Relaxed structures: NiAl(110) on BaO-ended BaZrO3(001) (cubic perovskite structure)

The metal film is strained to fit the substrate, and the learned potential PET-MAD placed it. DFT then relaxed the substrate's upper half and the film's two nearest planes, with the rest of the film rigid.

The interface (24 Al, 8 Ba, 24 Ni, 24 O and 8 Zr atoms), relaxed in r2SCAN+rVV10:
88
Lattice="4.1933 4.1933 0 -8.3866 8.3866 0 0 0 26.2996" pbc="T T F"
Zr -2.096 2.097 5.516
O 0 2.097 5.503
Zr 2.097 2.097 5.516
O -2.097 4.193 5.5
O 2.096 4.193 5.5
Zr -6.29 6.29 5.516
O -4.194 6.29 5.503
Zr -2.096 6.29 5.516
O 0 6.29 5.503
O -6.29 8.386 5.5
O -2.097 8.386 5.5
O -4.194 10.483 5.503
Ba 0 0 7.491
O -2.097 2.097 7.491
O 2.097 2.097 7.491
Ba -4.193 4.193 7.491
Ba 0 4.193 7.491
O -6.29 6.29 7.491
O -2.097 6.29 7.491
Ba -4.193 8.387 7.491
O -2.096 4.193 9.543
O 0 6.29 9.543
O 0.031 2.07 9.611
O 2.115 4.158 9.62
O -4.228 6.307 9.62
Zr -2.085 6.276 9.626
Zr 2.084 6.301 9.626
O -2.123 8.417 9.609
Zr 2.077 2.11 9.656
Zr -2.081 10.462 9.655
O -6.292 8.383 9.784
O -4.196 10.481 9.784
O -2.12 2.129 11.596
Ba -0.073 4.265 11.585
Ba 4.104 4.278 11.585
O -2.063 6.268 11.596
Ba -4.108 8.297 11.585
Ba 0.073 8.312 11.586
O 1.935 2.234 11.921
O -1.954 10.316 11.922
Al 1.873 2.288 13.765
Al -1.897 10.252 13.765
Ni -0.579 2.783 14.825
Al 3.803 4.484 14.835
Ni 1.318 4.695 14.829
Al -1.138 5.243 14.764
Ni -3.674 5.494 14.828
Al 1.068 7.231 14.761
Ni -1.393 7.79 14.825
Al -3.885 7.978 14.835
Ni -6.329 8.356 14.814
Ni -4.214 10.426 14.814
Al 2.421 5.879 16.702
Al -2.49 6.597 16.701
Al -5.285 9.395 16.715
Al -3.167 11.469 16.712
Ni 0.681 1.348 16.8
Ni 2.757 3.424 16.803
Al 0.325 3.779 16.759
Ni -2.132 4.14 16.78
Ni -0.035 6.236 16.78
Ni -4.945 6.932 16.802
Al -0.396 8.693 16.758
Ni -2.827 9.049 16.799
Al 1.713 2.393 18.731
Ni -0.733 2.742 18.731
Al 3.809 4.489 18.731
Ni 1.363 4.839 18.731
Al -1.083 5.188 18.731
Ni -3.529 5.538 18.731
Al 1.014 7.285 18.731
Ni -1.432 7.634 18.731
Al -3.878 7.984 18.731
Ni -6.324 8.333 18.731
Al -1.782 10.08 18.731
Ni -4.228 10.43 18.731
Ni 0.664 1.344 20.751
Ni 2.761 3.441 20.751
Al 0.315 3.79 20.751
Ni -2.131 4.14 20.751
Al 2.412 5.887 20.751
Ni -0.034 6.236 20.751
Al -2.481 6.586 20.751
Ni -4.927 6.935 20.751
Al -0.384 8.682 20.751
Ni -2.83 9.032 20.751
Al -5.276 9.381 20.751
Al -3.179 11.478 20.751

The substrate's slab alone (8 Ba, 24 O and 8 Zr atoms), relaxed in r2SCAN+rVV10:
40
Lattice="4.1933 4.1933 0 -8.3866 8.3866 0 0 0 26.2996" pbc="T T F"
Zr -2.096 2.097 5.516
O 0 2.097 5.503
Zr 2.097 2.097 5.516
O -2.097 4.193 5.5
O 2.096 4.193 5.5
Zr -6.29 6.29 5.516
O -4.194 6.29 5.503
Zr -2.096 6.29 5.516
O 0 6.29 5.503
O -6.29 8.386 5.5
O -2.097 8.386 5.5
O -4.194 10.483 5.503
Ba 0 0 7.491
O -2.097 2.097 7.491
O 2.097 2.097 7.491
Ba -4.193 4.193 7.491
Ba 0 4.193 7.491
O -6.29 6.29 7.491
O -2.097 6.29 7.491
Ba -4.193 8.387 7.491
O -2.099 4.192 9.63
O 0.001 6.29 9.631
O -6.292 8.388 9.632
O -4.195 10.483 9.632
Zr -2.094 2.094 9.671
O 0 2.097 9.658
Zr 2.097 2.097 9.672
O 2.098 4.194 9.658
Zr -6.29 6.291 9.675
O -4.194 6.291 9.662
Zr -2.095 6.289 9.673
O -2.096 8.387 9.662
Ba -4.167 4.17 11.554
Ba -0.011 4.207 11.558
Ba -8.364 8.368 11.558
Ba -4.202 8.401 11.561
O -2.064 6.254 11.697
O 2.062 6.324 11.697
O -6.268 10.457 11.696
O -2.142 10.524 11.704

The substrate's slab alone (8 Ba, 24 O and 8 Zr atoms), relaxed in r2SCAN+rVV10:
40
Lattice="4.1933 4.1933 0 -8.3866 8.3866 0 0 0 26.2996" pbc="T T F"
Zr -2.096 2.097 5.516
O 0 2.097 5.503
Zr 2.097 2.097 5.516
O -2.097 4.193 5.5
O 2.096 4.193 5.5
Zr -6.29 6.29 5.516
O -4.194 6.29 5.503
Zr -2.096 6.29 5.516
O 0 6.29 5.503
O -6.29 8.386 5.5
O -2.097 8.386 5.5
O -4.194 10.483 5.503
Ba 0 0 7.491
O -2.097 2.097 7.491
O 2.097 2.097 7.491
Ba -4.193 4.193 7.491
Ba 0 4.193 7.491
O -6.29 6.29 7.491
O -2.097 6.29 7.491
Ba -4.193 8.387 7.491
O 0 2.095 9.643
O -2.096 4.193 9.643
O 2.097 4.193 9.643
O -4.193 6.288 9.643
O 0 6.288 9.643
O -6.289 8.386 9.643
O -2.096 8.386 9.643
O -4.193 10.482 9.643
Zr -2.098 2.1 9.671
Zr 2.095 2.1 9.671
Zr -6.291 6.294 9.671
Zr -2.098 6.294 9.671
Ba -0.007 0.019 11.556
Ba -4.2 4.212 11.556
Ba -0.007 4.212 11.556
Ba -4.2 8.405 11.556
O -2.091 6.274 11.696
O 2.103 6.274 11.696
O -6.284 10.467 11.696
O -2.091 10.467 11.696

The strained film alone (24 Al and 24 Ni atoms), relaxed in r2SCAN+rVV10:
48
Lattice="4.1933 4.1933 0 -8.3866 8.3866 0 0 0 26.2996" pbc="T T F"
Al 1.936 2.087 13.901
Al 4.033 4.184 13.901
Al -0.859 4.883 13.901
Al 1.237 6.979 13.901
Al -3.655 7.678 13.901
Al -1.558 9.775 13.901
Ni -0.51 2.436 14.111
Ni 1.587 4.533 14.111
Ni -3.306 5.232 14.111
Ni -1.209 7.328 14.111
Ni -6.101 8.027 14.111
Ni -4.004 10.124 14.11
Ni 0.888 1.038 16.007
Ni 2.984 3.135 16.007
Al 0.538 3.484 15.973
Ni -1.908 3.834 16.007
Al 2.635 5.581 15.973
Ni 0.189 5.931 16.007
Al -2.257 6.28 15.973
Ni -4.703 6.629 16.007
Al -0.161 8.377 15.973
Ni -2.607 8.726 16.007
Al -5.053 9.076 15.973
Al -2.956 11.172 15.973
Al 1.936 2.087 17.964
Ni -0.51 2.436 17.964
Al 4.033 4.183 17.964
Ni 1.587 4.533 17.964
Al -0.86 4.882 17.964
Ni -3.306 5.232 17.964
Al 1.237 6.979 17.964
Ni -1.209 7.328 17.964
Al -3.655 7.678 17.964
Ni -6.101 8.027 17.964
Al -1.558 9.774 17.964
Ni -4.004 10.124 17.964
Ni 0.888 1.038 19.984
Ni 2.984 3.135 19.984
Al 0.538 3.485 19.984
Ni -1.908 3.834 19.984
Al 2.635 5.581 19.984
Ni 0.189 5.931 19.984
Al -2.257 6.28 19.984
Ni -4.703 6.629 19.984
Al -0.161 8.377 19.984
Ni -2.607 8.726 19.984
Al -5.053 9.076 19.984
Al -2.956 11.172 19.984
